Relaxed structures from a DFT study of an O vacancy in a stack of amorphous HfO2 between W(110) electrodes with 6.2 more O per nm²

They can include metastable forms and reference structures, such as a clean host or a free molecule. Learned potentials proposed many of the starting structures, and made any amorphous part.

A periodic cell (Hf52O117W80), relaxed in HSE06:
249
Lattice="10.3903 0 0 -0.9665 10.9352 0 -1.0394 0.0606 28.8357" pbc="T T T"
W 7.876 2.568 0.037
W 5.167 3.367 0.022
W 7.703 5.37 0.009
W 2.509 6.698 -0.001
W 7.134 10.815 0.033
W 0.13 2.035 0.077
W 2.534 4.053 0.078
W -0.093 4.818 0.362
W 3.271 10.589 2.142
W 1.583 0.321 2.198
W 9.33 1 2.24
W 6.655 1.68 2.238
W 4.006 2.364 2.178
W 6.447 4.403 2.225
W 3.777 5.093 2.231
W 8.82 6.515 2.238
W 6.194 7.142 2.175
W 3.543 7.858 2.173
W 0.87 8.532 2.152
W 8.597 9.198 2.187
W 5.951 9.879 2.156
W 1.368 3.021 2.262
W 9.075 3.715 2.295
W 1.13 5.82 2.286
W 5.439 0.681 4.42
W 4.977 6.161 4.429
W 7.395 8.202 4.44
W 4.719 8.897 4.41
W 2.063 9.57 4.446
W -0.589 10.244 4.449
W 2.785 1.348 4.459
W 0.13 2.033 4.504
W 7.867 2.718 4.478
W 5.201 3.416 4.458
W 2.553 4.091 4.457
W -0.121 4.771 4.474
W 7.618 5.455 4.465
W 2.324 6.841 4.459
W -0.357 7.515 4.462
W 7.145 10.924 4.461
W 3.533 7.871 6.642
W 5.942 9.874 6.633
W 9.34 0.991 6.739
W 6.66 1.703 6.653
W 3.984 2.387 6.672
W 1.339 3.068 6.739
W 6.423 4.416 6.684
W 3.783 5.098 6.684
W 1.065 5.795 6.655
W 6.183 7.163 6.664
W 0.849 8.571 6.653
W 8.586 9.188 6.713
W 3.272 10.581 6.696
W 1.581 0.313 6.773
W 9.079 3.759 6.765
W 8.84 6.468 6.758
W 2.239 6.859 8.598
W 5.511 0.699 8.714
W 2.571 4.169 8.843
W 4.984 6.133 8.83
W 7.113 10.921 8.841
W 7.934 2.696 8.879
W 5.311 3.319 8.938
W -0.254 7.4 8.897
W 7.355 8.138 8.926
W 4.792 8.783 8.905
W -0.509 10.133 8.918
W 3.032 1.472 9.032
W 0.339 2.074 9.042
W 7.533 5.445 9.041
W 2.104 9.67 8.996
W -0.033 4.672 9.221
O 3.287 5.862 10.106
O 7.939 9.66 10.227
O 5.407 10.382 10.169
O 3.607 3.202 10.344
O 0.615 0.598 10.407
O 8.303 4.076 10.381
O 5.773 4.858 10.378
O 8.299 1.331 10.489
O 7.922 6.893 10.487
O 3.39 8.735 10.501
O 3.104 0.186 10.799
O 0.326 3.233 10.764
O 0.076 6.303 10.759
Hf 1.73 7.611 11.363
Hf 6.816 2.827 11.535
Hf 4.057 4.9 11.816
O -0.013 8.613 11.831
Hf 3.865 10.453 11.787
Hf 6.974 10.584 11.889
Hf 0.503 10.573 12.004
O 6.25 0.985 12.109
Hf 9.039 7.183 12.177
Hf -0.071 2.389 12.534
O 5.416 9.259 12.5
O 9.847 0.188 12.559
O 2.527 6.193 12.557
O 2.325 9.231 12.706
O 5.514 3.673 12.823
O 1.754 1.526 12.921
O 8.293 2.566 12.885
O 7.875 8.831 12.877
O 5.106 6.147 13.163
O 3.026 3.867 13.256
O 0.01 6.466 13.545
O 4.198 0.385 13.717
O 7.788 6.421 13.678
O -0.003 4.001 13.763
Hf 6.145 7.836 13.753
O 0.286 9.901 14.134
O 7.737 0.148 14.241
Hf 1.656 5.201 14.159
Hf 3.203 2.091 14.284
Hf 8.716 10.195 14.537
O -0.392 1.45 14.604
Hf 5.437 4.755 14.685
Hf 2.224 9.765 14.709
Hf 8.064 2.182 14.908
O 7.333 4.09 14.908
Hf 9.124 5.503 14.941
O 4.528 8.695 14.949
O 7.157 8.856 15.28
O 4.673 2.99 15.529
O 1.943 3.229 15.542
O 3.485 5.491 15.464
O 2.323 0.726 15.688
O 5.828 6.605 15.797
O 2.17 8.002 15.79
Hf 5.562 10.271 15.839
O 0.631 5.582 15.9
O -1.053 7.591 15.999
O 6.704 1.373 16.204
Hf 0.568 1.843 16.379
O 9.233 2.994 16.39
O 3.506 10.448 16.404
O 8.823 10.843 16.499
Hf 3.938 7.307 16.555
O 8.25 5.554 16.851
Hf 7.512 7.529 16.927
Hf 2.797 4.28 17.239
Hf 0.673 7.352 17.17
O 6.215 9.282 17.438
O 0.633 9.472 17.409
Hf 5.462 2.425 17.478
Hf 2.96 0.039 17.636
O 4.877 4.445 17.732
O 2.588 6.261 17.665
O 0.843 3.359 17.807
O 3.477 2.074 17.947
Hf 9.224 4.239 18.075
O 7.309 3.273 18.201
O 1.057 0.912 18.322
Hf -1.156 10.14 18.417
O 0.005 5.82 18.471
O 4.144 8.377 18.547
O 5.855 0.617 18.63
O 6.656 6.856 18.741
O 8.474 0.072 19.082
O 1.287 7.771 19.18
O 2.461 4.289 19.295
Hf 6.209 4.88 19.344
Hf 5.782 9.738 19.406
O 2.323 10.635 19.541
Hf 7.689 1.891 19.733
Hf 1.414 2.561 19.718
O -0.81 2.692 19.729
O 8.187 5.2 19.741
O 5.614 2.793 19.774
Hf 1.275 5.794 20.041
Hf 8.226 7.312 20.135
Hf 2.833 8.482 20.096
O -0.877 9.437 20.322
Hf 4.671 1.08 20.386
O 6.695 8.557 20.849
O 4.217 9.859 20.849
O 3.044 2.176 20.931
O 6.826 0.62 20.99
O 2.861 6.591 21.037
O -0.342 6.725 21.062
O 0.847 4.024 21.19
O 5.845 5.229 21.212
O 0.763 1.285 21.484
O 7.723 2.928 21.602
O 1.797 9.177 21.767
Hf 0.075 10.149 21.924
Hf -0.655 2.967 22.132
O 4.789 1.092 22.471
O 7.751 6.911 22.495
O 4.091 8.081 22.795
Hf 6.848 1.353 22.944
Hf 2.409 2.23 22.928
Hf 6.969 4.893 22.855
Hf 6.096 8.129 22.926
Hf 3.435 10.019 22.879
O 9.108 4.748 23.007
Hf 3.31 6.143 23.045
Hf -0.585 6.703 23.046
O 2.548 0.155 23.248
O 8.872 1.301 23.19
O -0.847 8.916 23.203
O 5.673 10.135 23.338
O 2.991 4.163 23.447
O 1.403 6.703 23.521
O 5.402 6.135 23.58
O 6.291 3.198 23.693
O 0.577 2.556 23.771
O 3.619 10.163 24.9
O 2.991 2.05 24.962
O 6.157 8.174 25.004
O 0.778 0.133 25.124
O 6.774 1.169 25.108
Hf -0.791 1.395 25.073
O -0.847 7.012 25.088
O 7.245 5.278 25.163
O 3.336 6.328 25.215
O 1.091 8.959 25.217
O 7.812 10.418 25.219
Hf -0.966 9.161 25.325
Hf 1.812 10.955 25.399
O 8.707 3.139 25.5
Hf 2.808 4.012 25.635
O 0.945 4.938 25.578
Hf 5.762 10.133 25.643
O 4.822 4.31 25.729
Hf 1.424 6.993 25.736
Hf 6.524 3.142 25.76
Hf 5.47 6.309 25.836
Hf -1.205 5.069 26.235
O 0.068 6.662 27.299
O 2.83 0.182 27.41
O -0.032 1.011 27.447
O 7.269 4.098 27.398
O 4.773 7.634 27.382
O -0.626 9.134 27.416
O 4.591 10.41 27.428
O 5.248 2.303 27.494
O 2.475 2.999 27.467
O 2.135 8.261 27.478
O 7.023 9.677 27.487
O -0.293 3.798 27.679
W 1.739 1.342 28.746
W 6.482 8.029 28.731
W 3.752 8.821 28.724
W 1.109 9.542 28.748
W 4.458 0.637 28.754
W 4.126 6.082 28.825
W -1.233 7.513 28.763
W -1.647 10.341 28.751
